Relaxed surfaces of Y3VO6 (Cmc21)

Miller indices refer to the conventional cell with roughly a = 8.8 Å, b = 11.1 Å, c = 5.4 Å. A slab's termination, or an adsorbate's site, needn't be the most stable one. Unless it was free, the lattice is the bulk crystal's, which may come from another functional.

A (350) slab (60 O, 10 V and 30 Y atoms, net moment 20 μB), relaxed in r2SCAN+U with the first 40 atoms held:
100
Lattice="5.4668 0 0 0 27.6655 0 0 0 24.7013" pbc="T T F"
O 1.864 0.846 11.103
O 4.702 13.666 11.108
O 1.864 9.946 11.194
O 4.536 4.556 11.347
O 2.026 19.364 11.328
Y 3.046 21.466 11.274
O 4.536 23.085 11.282
Y 0.563 2.852 11.445
V 2.877 8.355 11.403
Y 0.313 16.004 11.369
V 0.144 19.513 11.526
Y 3.296 25.015 11.485
O 1.802 4.782 11.647
O 4.759 8.503 11.601
Y 3.046 11.863 11.56
O 1.802 23.312 11.583
Y 0.313 6.402 11.655
O 4.598 17.921 11.735
O 1.968 14.202 11.821
O 4.598 27.022 11.827
O 1.864 7.712 12.875
O 4.702 20.532 12.88
Y 3.046 0.666 13.046
O 1.864 16.812 12.966
O 4.536 2.286 13.054
O 4.536 11.422 13.119
Y 0.313 22.87 13.141
O 2.026 26.23 13.1
Y 0.563 9.718 13.217
V 2.877 15.221 13.175
Y 3.296 4.215 13.257
Y 3.046 18.729 13.332
V 0.144 26.379 13.298
O 1.802 2.512 13.355
O 1.802 11.648 13.419
Y 0.313 13.268 13.427
O 4.759 15.369 13.373
O 4.598 24.787 13.507
O 4.598 6.222 13.599
O 1.968 21.068 13.593
O 1.946 23.94 7.629
O 4.398 18.392 7.815
V 2.92 22.428 7.915
O 4.702 22.272 8.039
Y 0.265 16.682 8.075
O 1.52 18.512 8.217
Y 0.163 20.137 8.201
Y 2.847 25.846 8.195
O 2.095 0.147 8.429
O 4.971 14.082 8.351
O 1.846 21.611 9.25
O 2.252 3.284 9.374
O 4.534 25.423 9.401
V 2.884 1.591 9.504
V 0.167 12.693 9.502
O 2.015 12.637 9.61
Y 3.182 14.496 9.618
O 1.725 16.225 9.648
Y 3.124 18.152 9.615
Y 0.521 23.599 9.6
O 4.616 6.909 9.656
Y 0.221 8.952 9.739
O 4.415 16.374 9.691
O 4.815 11.008 9.794
O 4.722 1.558 9.894
Y 3.078 5.281 9.906
O 1.744 25.48 9.961
Y 0.389 27.357 9.985
O 4.552 20.148 10.092
O 1.842 7.357 10.156
O 1.797 14.615 14.626
O 4.563 27.359 14.556
Y 3.113 7.382 14.703
O 4.481 9.223 14.734
Y 0.339 1.833 14.79
O 1.984 5.491 14.814
O 2.032 23.699 14.777
Y 0.464 16.541 15.047
Y 0.334 20.192 14.995
Y 2.946 25.86 14.977
O 1.878 0.125 15.073
Y 3.257 11.099 15.08
O 1.721 18.46 15.14
O 4.451 18.496 15.077
V 2.767 22.06 15.099
O 4.558 22.081 15.072
V 0.15 5.481 15.189
O 4.979 3.771 15.332
O 1.802 9.285 15.302
O 4.551 13.101 15.444
O 4.832 6.894 16.274
O 1.947 21.156 16.297
Y 2.934 14.422 16.45
O 4.32 16.112 16.441
Y 0.114 8.872 16.506
O 1.965 12.413 16.638
Y 3.094 17.789 16.695
V 0.154 12.285 16.819
O 1.707 16.248 16.888
O 4.663 10.744 17.08

A (350) slab with OH added as an adsorbate (1 H, 61 O, 10 V and 30 Y atoms, net moment 19 μB), relaxed in r2SCAN+U with the first 30 atoms held:
102
Lattice="5.4668 0 0 0 27.6655 0 0 0 24.7013" pbc="T T F"
O 1.913 23.997 6.418
O 4.44 18.49 6.574
V 2.862 22.386 6.617
Y 0.353 16.946 6.761
O 4.711 22.321 6.847
Y 2.843 25.842 6.949
O 1.583 18.612 7.008
Y 0.213 20.339 6.987
O 2.087 0.169 7.176
O 4.729 13.639 7.157
O 2.239 3.296 8.125
O 1.8 21.598 8.071
O 4.534 25.452 8.165
V 2.88 1.585 8.254
V 0.043 12.687 8.347
O 4.452 16.288 8.327
Y 0.527 23.631 8.326
O 4.615 6.936 8.376
O 1.842 12.66 8.365
O 1.718 16.242 8.383
Y 3.194 18.198 8.385
Y 0.218 8.871 8.478
Y 3.07 14.541 8.454
O 4.791 11.05 8.649
O 4.714 1.578 8.652
Y 3.072 5.238 8.66
O 1.75 25.523 8.745
Y 0.383 27.353 8.728
O 1.832 7.373 8.892
O 4.541 20.121 8.85
O 1.802 0.976 9.804
O 1.848 9.904 9.826
O 4.683 13.578 9.8
Y 0.583 2.947 10.059
O 4.536 4.597 10.081
V 2.899 8.319 10.105
Y 0.349 15.926 10.125
Y 3.116 21.53 10.06
O 4.64 23.196 10.141
Y 3.044 11.76 10.246
V 0.195 19.449 10.219
O 2.086 19.41 10.162
O 1.873 23.284 10.248
Y 3.337 24.985 10.229
O 1.838 4.878 10.434
O 4.776 8.615 10.44
Y 0.293 6.414 10.508
O 4.718 17.85 10.536
O 2.02 14.197 10.614
O 4.57 26.99 10.643
Y 3.002 0.791 11.628
O 1.897 7.854 11.633
O 1.939 16.776 11.554
O 4.719 20.376 11.576
O 4.524 2.326 11.66
O 1.695 25.568 11.784
O 4.491 11.471 11.885
Y 0.559 9.765 11.954
V 2.873 15.208 12.001
Y 3.183 18.641 11.987
Y 0.583 23.413 12
O 1.77 2.604 12.114
Y 3.295 4.266 12.111
O 4.77 15.321 12.057
O 1.794 11.607 12.159
V 0.141 26.662 12.211
Y 0.279 13.239 12.292
O 4.574 6.167 12.408
O 2.008 21.444 12.396
O 4.474 25.003 12.389
O 1.52 27.655 13.241
Y 0.193 1.902 13.421
O 1.737 14.649 13.403
O 4.314 27.624 13.362
Y 3.107 7.464 13.486
O 4.487 9.262 13.487
O 1.933 5.567 13.607
Y 0.409 20.309 13.581
Y 2.88 25.778 13.589
Y 0.44 16.602 13.75
O 1.74 18.476 13.686
O 4.664 22.204 13.724
O 4.508 18.626 13.828
Y 3.215 11.169 13.874
V 2.899 22.094 13.94
O 2.094 23.757 13.911
O 4.815 3.816 14.011
V 0.115 5.519 14.023
O 1.813 9.288 14.108
O 4.429 13.127 14.188
O 4.13 16.202 14.875
O 2.166 20.971 15.027
O 4.812 6.943 15.065
Y 0.098 8.954 15.277
O 1.761 12.448 15.317
Y 2.863 14.511 15.323
Y 3.029 17.958 15.311
O 1.614 16.396 15.646
V 5.44 12.472 15.736
O 4.643 10.801 15.817
O 4.471 13.758 16.866
H 4.578 13.749 17.818
